Cubic Fr2ScInCl6 from first principles

The starting structure is a guess, made by putting other elements into another crystal's structure, with its cell estimated from like compounds, by learned potentials and a fit to DFT's volumes.

We optimised the atoms and lattice with plane-wave HSE06 in VASP, keeping the symmetry. We then ran MS0 (VASP) on the result. For comparison we relaxed it with r2SCAN (VASP) and the machine-learned potential PET-MAD-S 1.6.

Computing times, on virtual CPUs of a shared Intel Xeon server
Method | k-points | One run
HSE06 (VASP) | 2×2×2 | 9.4 min on 2 CPUs
r2SCAN (VASP) | 4×4×4 | 2.5 min on 2 CPUs
MS0 (VASP) | 4×4×4 | 4.2 min on 1 CPU
HSEsol (VASP) | 2×2×2 | 6.2 min on 2 CPUs
PET-MAD-S 1.6 | n/a | under 1 s on 1 CPU
One run is the wall time to compute the 10-atom cell from scratch, at fixed geometry with those k-points, plus any analysis of its bands, orbitals and charges, which differs between methods. Semilocal runs correct the energies, forces and stresses of HSE06 (VASP) for a coarse k-mesh, and a single run's time leaves them out.

MS0 is the first meta-GGA “made simple”. MS0 typically makes a semiconductor's gap 0.6 eV too narrow. The HSE06 k-mesh is coarse, which can put its gap about 0.1 eV off.

Property | Method and value
Band gap (eV) | HSE06 gives 3.94, r2SCAN gives 2.88, MS0 gives 3.40
Formation energy (eV/atom) | HSE06 gives −1.964, r2SCAN gives −2.112, PET-MAD-S 1.6 gives −2.152
Volume per atom (Å³) | HSE06 gives 34.61, r2SCAN gives 33.66, PET-MAD-S 1.6 gives 33.02
Bulk modulus (GPa) | PET-MAD-S 1.6 gives 21
Harmonic-mean electron mass (m_e) | MS0 gives 1.586
Harmonic-mean hole mass (m_e) | r2SCAN gives 0.66, MS0 gives 0.72

In HSE06 the gap is direct; the valence edge is mainly In s and Cl p; the conduction edge is mainly Sc d.

At 0 K, PBEsol in the program VASP finds a vibration that is very soft or unstable.

data_Fr2ScInCl6
_symmetry_space_group_name_H-M 'Fm-3m'
_symmetry_Int_Tables_number 225
_cell_length_a 11.145
_cell_length_b 11.145
_cell_length_c 11.145
_cell_angle_alpha 90
_cell_angle_beta 90
_cell_angle_gamma 90
loop_
_atom_site_label
_atom_site_fract_x
_atom_site_fract_y
_atom_site_fract_z
Cl1 0 0 0.224
Sc1 0 0 0
In1 0 0 0.5
Fr1 0.25 0.25 0.25

Sc has 6 Cl at 2.50 Å; In has 6 Cl at 3.08 Å.